Computed properties of CsH2SI (Pmma)

This crystal was modelled from RbH2SeI (Pmma; itself a constructed crystal) by replacing Se by S, then replacing Rb by Cs.

The geometry is from r2SCAN (our DFT code, 500 eV cutoff) under symmetry constraints. Values from the hybrid HSE06 (VASP) and PBEsol (our DFT code) follow a separate relaxation.

Computing times, on virtual CPUs of a shared AMD EPYC server
Method | k-points | One run
r2SCAN (our DFT code) | 3×5×4 | 38 s on 1 CPU
PBEsol (our DFT code) | 3×5×4 | 27 s on 1 CPU
r2SCAN+SOC (our DFT code) | 3×5×4 | 88 s on 4 CPUs
mBEEF (VASP) | 3×5×4 | not given
DSH (our DFT code) | 1×3×2 | 53 s on 1 CPU
HSE06 (VASP) | 2×4×3 | not given
One run is the wall time to compute the 10-atom cell from scratch, at fixed geometry with those k-points, plus any analysis of its bands, orbitals and charges, which differs between methods. One run of DSH (our DFT code) leaves out the run for its permittivity. Semilocal runs correct the energies, forces and stresses of HSE06 (VASP) for a coarse k-mesh, and a single run's time leaves them out.

Spin-orbit coupling is left out of the properties listed below, though the crystal holds I. The formation energy's elemental references include the I2 molecule and the S8 molecule. The HSE06 k-mesh is coarse, which can put its gap about 0.05 eV off.

data_CsH2SI
_symmetry_space_group_name_H-M 'Pmma'
_symmetry_Int_Tables_number 51
_cell_length_a 10.655
_cell_length_b 5.568
_cell_length_c 5.948
_cell_angle_alpha 90
_cell_angle_beta 90
_cell_angle_gamma 90
loop_
_atom_site_label
_atom_site_fract_x
_atom_site_fract_y
_atom_site_fract_z
H1 0.25 0.1776 0.401
S1 0.25 0 0.5573
Cs1 0 0 0
I1 0.25 0.5 0.0458

At 0 K, r2SCAN finds a vibration that is very soft or unstable.

Band gap (eV): r2SCAN gives 4.30, HSE06 gives 4.80, PBEsol gives 3.86
Formation energy (eV/atom): r2SCAN gives −0.851, HSE06 gives −0.804, PBEsol gives −0.786
Volume per atom (Å³): r2SCAN gives 35.28, HSE06 gives 37.67, PBEsol gives 32.75
Bulk modulus (GPa): PBEsol gives 6
Harmonic-mean electron mass (m_e): r2SCAN gives 0.472, HSE06 gives 0.439, PBEsol gives 0.448

In r2SCAN the gap is direct; the valence edge is mainly I p; the conduction edge is mainly Cs s. The hybrid DSH in our DFT code disagrees on the band gap, giving 6.56 eV. LDA in the program VASP has no result, as it relaxes the parent to another structure. PBEsol+D3(BJ) in the program GPAW has no result, as it relaxes the parent to another structure.